Relaxed structures from a DFT study of the (11-25)[1-100] symmetric tilt grain boundary in hcp Re

They can include metastable forms and reference structures, such as a clean host or a free molecule. Learned potentials proposed many of the starting structures, and made any amorphous part.

One form of the boundary (Re68), relaxed in r2SCAN:
68
Lattice="4.7775 0 0 -2.3887 8.2134 0 0 0 25.9159" pbc="T T T"
Re 0.238 1.233 0.055
Re -0.571 5.991 0.322
Re 2.643 2.39 0.777
Re 1.827 7.053 1.242
Re 0.22 3.595 1.589
Re 1.803 0.003 1.935
Re 2.686 4.692 2.32
Re 4.246 1.261 2.689
Re 0.205 5.868 2.977
Re 1.848 2.381 3.272
Re 2.541 7.102 3.875
Re -0.467 3.275 4.523
Re 0.199 8.187 4.465
Re 1.823 4.785 4.787
Re -0.362 5.919 5.602
Re -0.118 0.848 5.804
Re 2.146 2.208 5.769
Re 2.962 4.433 6.981
Re -0.173 8.055 7.096
Re 0.48 3.36 7.331
Re 2.203 6.93 7.65
Re 3.045 2.099 8.202
Re -0.175 5.776 8.52
Re 0.574 1.016 8.803
Re 2.101 4.546 9.322
Re 0.583 8.085 9.704
Re -0.25 3.416 10.063
Re -1.836 6.88 10.301
Re 2.121 2.226 10.75
Re 0.552 5.766 11.137
Re -0.223 1.058 11.497
Re 2.939 4.619 11.932
Re -0.258 8.131 12.273
Re 0.559 3.44 12.659
Re 2.15 6.98 13.013
Re 2.959 2.223 13.28
Re -0.254 5.823 13.735
Re 0.562 1.16 14.2
Re 2.169 4.619 14.547
Re 0.586 8.21 14.893
Re -0.297 3.521 15.278
Re -1.858 6.953 15.647
Re 2.184 2.345 15.934
Re 0.541 5.832 16.23
Re -0.152 1.112 16.833
Re 2.19 0.026 17.423
Re 2.856 4.938 17.481
Re 0.566 3.428 17.745
Re 2.75 2.295 18.56
Re 0.243 6.005 18.727
Re 2.507 7.366 18.761
Re -0.574 3.78 19.939
Re 2.562 0.158 20.054
Re 1.909 4.854 20.289
Re 0.186 1.283 20.608
Re -0.656 6.114 21.16
Re 2.563 2.437 21.478
Re 1.815 7.197 21.761
Re 0.288 3.668 22.28
Re 1.806 0.128 22.662
Re 2.639 4.797 23.021
Re 4.225 1.333 23.259
Re 0.268 5.987 23.708
Re 1.836 2.447 24.095
Re 2.612 7.155 24.455
Re -0.55 3.594 24.89
Re 2.646 0.082 25.231
Re 1.83 4.774 25.617

One form of the boundary (Re64), relaxed in r2SCAN:
64
Lattice="4.7775 0 0 -2.3887 8.2134 0 0 0 24.4604" pbc="T T T"
Re -2.009 8.19 0.194
Re -0.45 4.687 0.481
Re 2.753 1.165 0.918
Re 2.024 5.811 1.214
Re 0.406 2.257 1.817
Re -0.388 6.983 2.104
Re 2.848 3.322 2.6
Re 1.906 8.168 2.787
Re 0.479 4.7 2.929
Re 1.876 0.9 3.656
Re 2.741 5.845 3.751
Re 4.328 1.295 5.003
Re 1.664 3.128 5.003
Re -0.7 3.95 5.003
Re 0.417 6.758 5.003
Re 2.741 5.845 6.255
Re 1.876 0.9 6.35
Re 0.479 4.7 7.077
Re 1.906 8.168 7.219
Re 2.848 3.322 7.406
Re -0.388 6.983 7.902
Re 0.406 2.257 8.189
Re 2.024 5.811 8.792
Re 2.753 1.165 9.088
Re -0.45 4.687 9.525
Re -2.009 8.19 9.812
Re 1.964 3.479 10.118
Re 0.385 7.02 10.541
Re -0.386 2.312 10.821
Re 2.774 5.901 11.415
Re 2.004 1.194 11.695
Re 0.425 4.734 12.118
Re 4.398 0.024 12.425
Re 2.839 3.527 12.712
Re -0.364 7.048 13.148
Re 0.365 2.402 13.444
Re 1.982 5.956 14.047
Re 2.777 1.23 14.335
Re -0.459 4.891 14.83
Re 0.482 0.045 15.017
Re 1.91 3.513 15.159
Re 0.513 7.313 15.886
Re -0.353 2.368 15.982
Re 1.972 1.455 17.233
Re 3.089 4.264 17.233
Re 0.725 5.085 17.233
Re -1.939 6.919 17.233
Re -0.353 2.368 18.485
Re 0.513 7.313 18.58
Re 1.91 3.513 19.308
Re 0.482 0.045 19.449
Re -0.459 4.891 19.637
Re 2.777 1.23 20.132
Re 1.982 5.956 20.42
Re 0.365 2.402 21.022
Re -0.364 7.048 21.318
Re 2.839 3.527 21.755
Re 4.398 0.024 22.042
Re 0.425 4.734 22.348
Re 2.004 1.194 22.771
Re 2.774 5.901 23.051
Re -0.386 2.312 23.646
Re 0.385 7.02 23.925
Re 1.964 3.479 24.348

One form of the boundary (Re64), relaxed in r2SCAN:
64
Lattice="4.7775 0 0 -2.3887 8.2134 0 0 0 24.4236" pbc="T T T"
Re 2.574 5.54 0.155
Re 0.998 2.001 0.545
Re 0.199 6.74 0.788
Re 3.388 3.237 1.167
Re -2.18 7.859 1.609
Re 1.001 4.282 2.119
Re 2.633 0.884 2.441
Re -1.322 5.443 2.752
Re 0.13 2.019 3.128
Re 0.984 6.671 3.37
Re 2.638 3.154 3.85
Re -1.25 7.744 4.064
Re 0.063 4.209 4.993
Re 2.44 5.714 5.165
Re 1.246 1.607 5.436
Re 3.646 0.102 5.608
Re 2.333 3.637 6.537
Re -0.945 7.261 6.751
Re -0.21 2.565 7.231
Re 1.324 6.126 7.473
Re 2.261 1.337 7.848
Re -0.95 4.991 8.16
Re 4.584 0.175 8.482
Re 1.403 3.752 8.992
Re -0.196 7.344 9.434
Re 3.782 2.633 9.813
Re 2.193 6.108 10.056
Re 1.38 1.433 10.446
Re -0.205 4.971 10.791
Re 3.805 0.272 11.174
Re 2.166 3.835 11.639
Re -0.99 7.349 12.021
Re -0.185 2.674 12.366
Re 1.39 6.212 12.757
Re 2.19 1.473 13
Re -0.999 4.976 13.379
Re 4.568 0.355 13.82
Re 1.388 3.932 14.331
Re -0.244 7.329 14.653
Re 3.711 2.77 14.964
Re 2.259 6.194 15.339
Re 1.405 1.542 15.582
Re -0.249 5.059 16.062
Re 3.639 0.469 16.276
Re 2.326 4.004 17.205
Re -0.051 2.5 17.376
Re 1.143 6.606 17.648
Re -1.257 8.111 17.82
Re 0.056 4.576 18.748
Re 3.334 0.952 18.963
Re 2.599 5.649 19.443
Re 1.064 2.087 19.685
Re 0.128 6.877 20.06
Re 3.339 3.223 20.371
Re -2.195 8.038 20.694
Re 0.985 4.461 21.204
Re 2.584 0.869 21.646
Re -1.393 5.58 22.024
Re 0.196 2.106 22.268
Re 1.009 6.78 22.658
Re 2.593 3.242 23.003
Re -1.417 7.942 23.386
Re 0.222 4.378 23.851
Re 3.379 0.864 24.233

One form of the boundary (Re128), relaxed in r2SCAN:
128
Lattice="9.5549 0 0 2.3887 8.2134 0 0 0 24.4913" pbc="T T T"
Re 4.363 3.495 0.177
Re 9.143 3.492 0.196
Re 5.193 8.161 0.584
Re 9.969 8.151 0.569
Re 6.769 4.729 0.902
Re 1.985 4.658 0.966
Re 0.398 1.188 1.239
Re 5.165 1.169 1.197
Re 4.344 5.8 1.677
Re 9.104 5.772 1.689
Re 7.572 2.318 2.106
Re 2.804 2.269 2.158
Re 6.802 6.961 2.47
Re 11.542 6.976 2.497
Re 5.237 3.426 2.685
Re 10.008 3.45 2.818
Re 4.28 8.186 3.132
Re 9.109 8.19 3.082
Re 2.801 4.639 3.686
Re 4.584 1.128 3.936
Re 9.244 1.203 3.951
Re 7.46 4.325 3.984
Re 5.224 5.749 4.068
Re 9.884 5.719 4.097
Re 2.249 2.318 4.823
Re 4.759 3.385 5.263
Re 2.807 6.738 5.356
Re 7.585 6.738 5.393
Re 5.297 8.038 5.391
Re 10.074 8.038 5.358
Re 9.537 3.385 5.487
Re 7.026 2.318 5.926
Re 5.106 5.719 6.652
Re 10.002 5.749 6.681
Re 9.362 1.128 6.814
Re 4.466 1.203 6.799
Re 2.682 4.325 6.766
Re 7.578 4.639 7.063
Re 9.057 8.186 7.617
Re 4.332 8.19 7.667
Re 5.231 3.45 7.932
Re 10.014 3.426 8.064
Re 2.025 6.961 8.28
Re 6.765 6.976 8.252
Re 2.794 2.318 8.643
Re 7.582 2.269 8.591
Re 4.327 5.772 9.061
Re 9.121 5.8 9.073
Re 5.176 1.188 9.511
Re 0.388 1.169 9.553
Re 1.991 4.729 9.847
Re 6.763 4.658 9.783
Re 5.192 8.151 10.181
Re 9.971 8.161 10.165
Re 4.365 3.492 10.553
Re 9.141 3.495 10.572
Re 7.577 7.035 10.901
Re 2.787 7.065 10.967
Re 1.985 2.34 11.294
Re 6.763 2.338 11.293
Re 5.181 5.873 11.701
Re 9.958 5.876 11.702
Re 4.38 1.148 12.028
Re 9.144 1.179 12.094
Re 2.801 4.721 12.442
Re 7.58 4.719 12.423
Re 1.974 0.063 12.815
Re 6.75 0.053 12.83
Re 5.175 3.484 13.148
Re 9.958 3.555 13.212
Re 6.778 7.044 13.442
Re 11.546 7.026 13.484
Re 2.839 2.441 13.934
Re 7.6 2.414 13.922
Re 4.372 5.895 14.352
Re 9.139 5.944 14.404
Re 0.401 1.237 14.743
Re 5.142 1.253 14.715
Re 6.707 4.787 14.931
Re 1.935 4.763 15.063
Re 2.835 0.023 15.328
Re 7.664 0.028 15.378
Re 9.143 3.574 15.932
Re 4.484 3.888 16.229
Re 2.7 7.01 16.196
Re 7.359 7.085 16.181
Re 2.06 2.495 16.343
Re 6.719 2.464 16.314
Re 9.695 5.895 17.069
Re 7.184 4.828 17.508
Re 1.87 0.175 17.604
Re 6.647 0.175 17.637
Re 4.359 1.476 17.639
Re 9.136 1.476 17.602
Re 2.407 4.828 17.732
Re 4.917 5.895 18.172
Re 1.942 2.464 18.927
Re 6.837 2.495 18.898
Re 9.261 3.888 19.011
Re 7.477 7.01 19.044
Re 2.582 7.085 19.059
Re 4.366 3.574 19.309
Re 2.886 0.028 19.863
Re 7.612 0.023 19.913
Re 6.713 4.763 20.177
Re 1.929 4.787 20.31
Re 5.179 1.237 20.498
Re 0.364 1.253 20.525
Re 4.362 5.944 20.837
Re 9.149 5.895 20.889
Re 2.823 2.414 21.318
Re 7.617 2.441 21.306
Re 6.768 7.026 21.756
Re 11.556 7.044 21.798
Re 5.181 3.555 22.029
Re 9.952 3.484 22.093
Re 1.973 0.053 22.411
Re 6.752 0.063 22.426
Re 2.803 4.719 22.818
Re 7.579 4.721 22.799
Re 4.367 1.179 23.147
Re 9.157 1.148 23.213
Re 5.181 5.876 23.539
Re 9.958 5.873 23.539
Re 1.985 2.338 23.948
Re 6.763 2.34 23.947
Re 2.799 7.035 24.339
Re 7.564 7.065 24.273

The cleaved cell (Re64), relaxed in r2SCAN:
64
Lattice="4.7775 0 0 -2.3887 8.2134 0 0 0 37.4236" pbc="T T F"
Re 2.108 3.694 7.092
Re -0.836 7.211 7.463
Re -0.253 2.602 7.674
Re 1.468 6.138 7.979
Re 2.213 1.398 8.336
Re -0.969 4.87 8.572
Re 4.543 0.245 8.931
Re 1.411 3.747 9.465
Re -0.218 7.274 9.868
Re 3.799 2.626 10.239
Re 2.176 6.114 10.532
Re 1.396 1.399 10.862
Re -0.215 4.984 11.288
Re 3.798 0.273 11.626
Re 2.179 3.815 12.093
Re -0.989 7.371 12.504
Re -0.172 2.652 12.815
Re 1.395 6.177 13.201
Re 2.199 1.481 13.484
Re -0.989 4.949 13.827
Re 4.573 0.34 14.282
Re 1.386 3.935 14.81
Re -0.233 7.314 15.105
Re 3.714 2.752 15.419
Re 2.273 6.187 15.803
Re 1.413 1.521 16.045
Re -0.244 5.05 16.53
Re 3.649 0.45 16.745
Re 2.331 3.976 17.638
Re -0.058 2.489 17.836
Re 1.149 6.59 18.104
Re -1.243 8.087 18.299
Re 0.086 4.555 19.221
Re 3.347 0.935 19.43
Re 2.631 5.639 19.882
Re 1.078 2.073 20.133
Re 0.152 6.863 20.525
Re 3.355 3.203 20.837
Re -2.186 8.01 21.183
Re 1.015 4.445 21.673
Re 2.594 0.869 22.101
Re -1.373 5.593 22.435
Re 0.214 2.099 22.695
Re 1.013 6.759 23.133
Re 2.624 3.231 23.491
Re -1.393 7.904 23.898
Re 0.223 4.347 24.324
Re 3.408 0.864 24.646
Re 2.594 5.562 24.991
Re 1.009 2.027 25.342
Re 0.221 6.733 25.749
Re 3.368 3.191 26.128
Re -2.17 7.825 26.571
Re 0.997 4.324 26.934
Re 2.617 0.803 27.255
Re -1.388 5.485 27.586
Re 0.231 1.974 27.951
Re 0.985 6.661 28.488
Re 2.638 3.09 28.857
Re -1.366 7.826 29.104
Re 0.303 4.346 29.495
Re 3.335 0.813 29.77
Re 2.764 5.421 29.978
Re 0.914 1.904 30.331

The cleaved cell (Re64), relaxed in r2SCAN:
64
Lattice="4.7775 0 0 -2.3887 8.2134 0 0 0 37.4236" pbc="T T F"
Re -0.232 7.204 6.911
Re 2.166 6.13 7.493
Re 1.352 1.372 7.926
Re -0.154 4.928 8.212
Re 3.842 0.15 8.442
Re 2.216 3.707 8.782
Re -0.949 7.215 9.281
Re -0.249 2.598 9.587
Re 1.425 6.069 9.978
Re 2.193 1.376 10.328
Re -0.989 4.92 10.724
Re 4.566 0.259 11.118
Re 1.408 3.709 11.384
Re -0.193 7.321 11.908
Re 3.798 2.629 12.249
Re 2.2 6.135 12.629
Re 1.404 1.447 12.954
Re -0.178 4.977 13.329
Re 3.805 0.254 13.678
Re 2.176 3.827 14.111
Re -0.979 7.351 14.504
Re -0.181 2.667 14.862
Re 1.393 6.21 15.281
Re 2.193 1.502 15.551
Re -0.998 4.967 15.869
Re 4.582 0.352 16.328
Re 1.388 3.923 16.812
Re -0.242 7.321 17.155
Re 3.719 2.767 17.463
Re 2.265 6.192 17.851
Re 1.419 1.536 18.104
Re -0.247 5.058 18.567
Re 3.654 0.454 18.772
Re 2.326 3.985 19.692
Re -0.07 2.491 19.888
Re 1.146 6.595 20.156
Re -1.26 8.094 20.343
Re 0.058 4.562 21.243
Re 3.327 0.939 21.469
Re 2.593 5.631 21.956
Re 1.067 2.086 22.183
Re 0.109 6.864 22.558
Re 3.324 3.22 22.875
Re -2.216 8.035 23.198
Re 0.96 4.439 23.727
Re 2.555 0.848 24.158
Re -1.417 5.593 24.514
Re 0.173 2.095 24.76
Re 1.002 6.787 25.146
Re 2.577 3.26 25.498
Re -1.439 7.929 25.953
Re 0.21 4.39 26.348
Re 3.366 0.85 26.738
Re 2.591 5.532 27.118
Re 0.961 2.026 27.408
Re 0.202 6.73 27.72
Re 3.352 3.184 28.14
Re -2.18 7.877 28.68
Re 0.938 4.323 29.043
Re 2.542 0.82 29.294
Re -1.48 5.565 29.651
Re 0.239 2.037 29.935
Re 0.814 6.653 30.155
Re 2.653 3.118 30.512
